Relaxed structures: amorphous La50Ti50 oxide

A learned potential made each cell by melting and quenching, and DFT then relaxed it at 0 K.

A cell of the glass, with its volume free (La18O63Ti18), relaxed in r2SCAN+rVV10:
99
Lattice="11.037 0 0 0 11.037 0 0 0 11.037" pbc="T T T"
La 8.093 1.034 0.083
Ti 2.059 8.616 0.096
O 7.412 9.71 0.085
La 7.66 5.702 0.191
O 6.874 2.945 0.322
O 0.91 4.208 0.457
O 10.135 2.246 0.721
O 3.163 9.879 0.877
O 3.471 7.141 1.25
O 2.248 1.839 1.339
O 3.058 4.606 1.331
O 5.685 5.214 1.3
Ti 3.732 0.622 1.425
Ti 10.372 3.942 1.599
Ti 1.615 5.995 1.571
O 1.216 8.085 1.848
La 0.223 0.503 2.01
O 8.667 4.308 2.182
O 10.876 5.794 2.227
O 8.225 6.956 2.231
Ti 4.429 5.85 2.347
O 9.894 9.499 2.291
La 7.2 9.039 2.414
O 8.035 0.568 2.485
O 4.603 1.884 2.547
O 5.022 10.394 2.524
O 0.17 2.91 2.919
La 6.608 3.229 2.869
Ti 10.786 8.183 3.008
O 2.285 0.117 3.197
O 5.162 7.319 3.32
La 3.202 8.742 3.284
O 2.314 6.012 3.378
La 2.596 3.229 3.465
Ti 8.923 5.775 3.467
O 4.679 4.549 3.73
Ti 4.791 0.528 4.032
Ti 8.406 0.501 4.257
O 10.32 0.61 4.254
O 9.833 7.222 4.343
O 7.481 5.278 4.386
O 0.806 8.85 4.38
O 8.509 2.445 4.454
O 7.833 9.708 4.481
O 6.398 0.984 4.695
Ti 10.374 2.751 4.723
O 10.194 4.591 4.703
O 3.846 1.95 4.95
O 4.101 10.352 5.161
O 1.129 2.284 5.295
La 5.1 6.269 5.474
La 1.518 10.931 5.465
La 1.038 6.311 5.655
O 3.127 7.78 5.75
O 2.922 4.342 6.124
Ti 4.345 3.195 6.201
La 8.863 8.42 6.267
O 5.811 4.177 6.441
O 9.983 2.764 6.633
La 8.252 4.555 6.596
O 7.078 6.934 6.574
O 8.55 11.012 6.575
O 9.999 6.355 6.941
La 6.105 11.008 6.954
O 7.438 2.254 7.4
Ti 9.066 1.468 7.535
Ti 3.065 8.303 7.55
O 0.138 0.647 7.628
O 4.145 2.068 7.591
La 1.578 2.727 7.623
O 1.72 9.619 7.561
O 4.597 9.455 7.839
O 4.684 6.7 7.881
O 1.847 6.828 7.855
O 10.176 8.797 8.246
Ti 6.423 6.99 8.391
O 7.338 8.821 8.367
O 0.203 4.226 8.592
Ti 0.184 10.206 8.718
O 7.134 5.336 8.821
La 10.835 6.499 9.123
O 6.412 0.541 9.214
O 9.222 2.282 9.268
La 5.75 2.781 9.311
O 3.474 3.754 9.722
O 3.165 8.366 9.681
Ti 8.558 9.114 9.728
O 9.549 10.722 9.694
O 1.191 2.178 9.922
Ti 10.555 3.234 10
La 3.78 6.093 10.056
La 5.118 9.762 10.108
O 5.904 7.329 10.19
O 9.048 7.529 10.368
O 0.87 9.767 10.425
O 9.687 4.682 10.756
O 1.492 6.711 10.813
O 4.378 1.076 10.899
Ti 2.358 3.115 11.032

A cell of the glass, with its volume free (La18O63Ti18), relaxed in r2SCAN+rVV10:
99
Lattice="11.2133 0 0 0 11.2133 0 0 0 11.2133" pbc="T T T"
Ti 0.903 5.3 0.007
Ti 10.925 2.599 0.103
O 8.448 10.896 0.051
O 0.236 0.613 0.274
La 9.348 8.4 0.349
O 1.395 3.227 0.394
O 4.044 3.532 0.625
La 7.998 4.242 0.642
O 6.566 2.126 0.797
Ti 4.771 1.945 1.124
O 8.111 6.656 1.111
O 2.255 5.774 1.285
O 9.62 2.456 1.389
O 4.945 7.543 1.407
Ti 5.362 9.424 1.454
O 2.225 10.614 1.452
O 6.03 5.2 1.562
La 2.234 8.144 1.649
O 5.341 0.06 1.938
Ti 6.586 6.83 2.133
O 6.953 9.05 2.149
La 7.737 0.542 2.308
O 10.811 7.836 2.329
O 11.141 4.794 2.355
O 9.483 10.037 2.404
La 0.223 0.169 2.628
La 2.329 3.743 2.645
O 3.947 1.907 2.87
O 4.036 9.329 2.938
O 8.482 4.265 3.035
O 0.599 2.334 3.32
Ti 10.005 3.285 3.276
Ti 0.105 6.342 3.367
Ti 3.843 11.164 3.373
O 9.399 1.44 3.708
O 1.679 7.247 3.758
Ti 9.778 8.886 3.83
O 6.766 6.84 3.925
O 2.173 11.13 4.199
O 11.115 9.782 4.537
O 9.962 6.953 4.583
O 6.988 1.562 4.777
O 0.572 5.205 4.931
O 4.788 11.085 4.863
O 2.633 3.336 4.968
O 8.46 9.333 5.018
O 9.73 3.449 5.124
La 6.112 8.931 5.1
La 7.877 5.253 5.301
Ti 8.623 1.924 5.48
La 2.183 8.877 5.505
O 4.212 7.842 5.552
La 0.939 1.375 5.717
La 4.771 2.304 5.722
Ti 10.978 6.468 6.217
Ti 1.805 4.402 6.289
O 9.869 0.894 6.368
O 5.893 4.399 6.436
O 6.86 6.996 6.805
O 7.968 3.048 6.93
O 11.113 8.171 6.881
O 3.055 1.354 7.028
O 1.504 6.187 7.024
O 9.661 5.667 7.067
La 9.52 9.934 7.129
O 1.294 10.56 7.086
O 0.783 3.261 7.203
La 4.422 6.28 7.227
O 3.339 4.21 7.259
O 6.973 9.602 7.628
O 3.074 8.329 7.98
Ti 2.604 0 8.16
La 9.817 3.595 8.248
Ti 6.441 3.707 8.201
O 5.524 2.144 8.294
Ti 7.041 7.943 8.347
O 4.362 10.579 8.505
O 8.615 0.263 8.707
La 1.054 7.885 9.024
O 5.167 4.724 9.133
O 5.382 7.554 9.161
O 1.796 1.214 9.328
La 3.165 3.085 9.299
O 8.49 7.853 9.349
La 6.413 0.187 9.447
O 7.767 3.886 9.458
Ti 4.061 8.905 9.482
O 10.562 9.747 9.63
O 10.282 1.921 9.743
O 2.008 5.274 9.819
O 2.269 10.025 9.892
Ti 9.769 0.103 10.095
O 3.09 7.833 10.648
O 10.454 4.35 10.687
O 5.355 9.685 10.825
Ti 2.093 0.216 11
O 3.822 1.069 10.985
O 0.229 7.029 11.049
La 4.372 5.799 11.112

A cell of the glass, with its volume free (La18O63Ti18), relaxed in r2SCAN+rVV10:
99
Lattice="11.117 0 0 0 11.117 0 0 0 11.117" pbc="T T T"
O 10.658 3.023 0.163
O 7.171 4.501 0.254
O 10.411 0.345 0.374
O 5.301 1.148 0.412
La 9.526 4.903 0.526
Ti 6.268 2.708 0.684
O 8.709 7.247 0.815
O 4.558 6.402 0.946
O 7.834 1.894 0.986
La 8.574 10.357 1.026
O 2.244 2.608 1.199
O 0.038 6.27 1.691
O 10.64 9.129 1.673
La 4.221 10.665 1.746
O 1.494 10.886 1.934
La 6.584 6.852 2.054
La 11.037 1.892 2.242
Ti 9.888 7.573 2.219
O 2.314 8.174 2.326
O 5.629 3.277 2.352
O 6.726 11.062 2.656
Ti 2.992 2.93 2.798
O 5.466 8.744 2.763
O 3.389 4.708 2.905
Ti 1.068 9.279 2.888
O 9.311 3.601 3.009
O 8.234 8.798 2.965
O 3.831 1.224 3.275
O 8.817 6.302 3.407
La 7.624 1.931 3.66
La 1.205 5.67 3.679
O 9.691 0.755 3.752
O 1.456 3.091 3.773
O 11.046 7.907 3.815
Ti 5.158 4.345 3.917
Ti 6.837 9.678 3.863
O 5.225 6.157 4.229
Ti 8.927 4.798 4.442
O 2.076 9.887 4.422
O 6.968 4.138 4.494
La 3.98 8.27 4.543
O 4.155 3.163 4.872
O 5.105 10.474 4.889
Ti 4.421 1.109 5.049
O 10.629 4.829 5.146
O 8.046 10.526 5.189
O 2.234 6.878 5.331
O 6.641 8.322 5.297
La 9.228 8.018 5.367
Ti 9.66 0.455 5.74
O 6.069 1.603 5.844
O 10.821 9.912 5.839
O 0.341 1.177 5.875
Ti 1.416 10.759 5.9
O 8.662 2.159 6.038
O 2.971 0.935 6.087
O 8.383 5.756 6.08
La 1.689 3.018 6.367
La 6.209 6.32 6.598
O 3.978 5.287 7.049
O 4.065 7.956 7.028
Ti 2.478 6.463 7.085
La 6.681 10.209 7.142
Ti 7.137 2.426 7.168
O 1.319 5.137 7.252
O 10.082 7.509 7.409
O 1.921 10.081 7.514
O 6.18 3.969 7.618
O 9.279 11.109 7.566
La 10.103 5.188 7.773
O 7.163 8.108 8.096
O 0.08 3.031 8.248
Ti 3.302 8.987 8.307
O 4.609 10.281 8.277
O 6.744 1.178 8.382
O 3.22 2.985 8.404
O 1.797 7.633 8.364
La 10.807 9.318 8.352
Ti 4.361 4.408 8.639
O 8.368 3.393 8.774
O 5.773 5.885 9.101
La 4.287 1.101 9.448
La 9.838 1.586 9.413
Ti 7.071 4.493 9.501
O 8.386 5.936 9.48
O 1.132 1.013 9.741
Ti 7.829 7.766 9.748
O 3.319 5.427 9.792
O 5.472 3.323 10.001
O 3.679 8.239 10.023
O 8.801 9.276 9.981
La 1.496 3.539 10.111
O 0.181 5.539 10.093
Ti 4.806 6.875 10.423
O 0.871 9.264 10.387
La 1.603 7.148 10.92
O 6.369 7.917 10.879
O 3.108 10.792 10.895
Ti 1.239 10.901 11.07

A cell of the glass, with its volume free (La18O63Ti18), relaxed in r2SCAN+rVV10:
99
Lattice="11.1821 0 0 0 11.1821 0 0 0 11.1821" pbc="T T T"
O 9.672 2.677 0.107
O 4.302 3.672 0.132
Ti 8.207 1.555 0.299
O 8.878 11.05 0.421
O 0.627 6.228 0.714
O 6.329 1.77 0.8
O 3.443 0.573 1.104
O 0.961 2.882 1.161
O 5.058 6.345 1.175
La 1.995 9.81 1.238
Ti 5.095 11.072 1.243
O 0.301 0.328 1.428
O 8.972 5.924 1.481
Ti 7.075 6.13 1.471
O 4.451 9.325 1.507
Ti 4.577 4.506 1.841
O 10.727 8.898 1.767
O 6.471 4.343 1.851
O 2.731 5.155 2.009
Ti 9.94 10.489 2.019
La 10.077 3.993 2.187
Ti 1.404 6.359 2.355
O 8.209 9.62 2.428
O 8.629 1.908 2.491
O 4.197 2.949 2.762
O 7.012 7.254 2.835
La 2.148 1.875 2.893
O 2.2 7.938 2.897
O 5.845 0.169 2.998
La 4.67 7.669 3.164
O 0.103 5.746 3.391
La 6.353 2.52 3.469
O 4.893 5.322 3.762
Ti 7.302 10.173 3.837
O 10.02 10.984 3.82
O 8.44 5.045 3.851
La 9.436 7.302 3.861
O 2.927 10.723 3.933
O 10.864 2.548 4.07
Ti 9.304 1.566 4.212
O 5.714 9.437 4.509
Ti 4.502 10.952 4.818
O 7.723 0.466 4.852
O 8.155 2.874 5.078
O 2.051 2.354 5.159
O 8.287 9.132 5.245
O 5.017 1.389 5.435
O 11.148 8.241 5.379
Ti 4.979 5.501 5.523
O 4.279 7.38 5.517
Ti 8.105 4.845 5.597
La 2.111 8.764 5.589
Ti 0.38 2.256 5.943
O 5.613 3.805 6.049
O 9.351 6.062 6.042
O 6.741 6.165 6.033
O 9.928 1.143 6.138
Ti 9.118 10.577 6.211
O 3.326 5.121 6.337
O 4.101 10.229 6.442
La 6.13 8.495 6.674
La 3.458 2.898 6.888
O 0.113 3.65 6.898
La 6.942 1.966 7.016
O 7.678 10.846 7.301
O 1.262 1.154 7.361
O 8.104 3.958 7.427
La 10.394 7.485 7.452
O 10.282 10.049 7.518
O 1.838 7.204 7.569
O 1.86 9.756 7.983
Ti 3.317 5.99 8.054
O 5.038 6.583 8.276
O 8.23 8.067 8.39
Ti 0.484 11.164 8.475
O 3.122 4.349 8.735
La 7.33 5.842 8.679
O 5.559 9.343 8.698
O 4.995 1.94 8.802
La 9.9 3.368 8.843
La 3.894 10.933 8.878
Ti 1.863 8.287 9.186
O 9.741 5.692 9.318
O 10.371 0.892 9.423
La 7.793 10.156 9.506
O 7.655 1.517 9.729
O 0.195 8.456 9.738
O 0.818 2.939 9.802
O 2.845 6.743 9.847
O 1.495 0.302 10.096
O 6.762 4.043 10.066
O 2.998 9.257 10.327
Ti 5.685 2.734 10.418
La 4.97 7.944 10.605
La 2.09 4.557 10.832
O 5.763 10.592 10.81
Ti 0.352 1.598 10.942
O 7.272 7.11 10.987
La 9.792 7.28 11.058
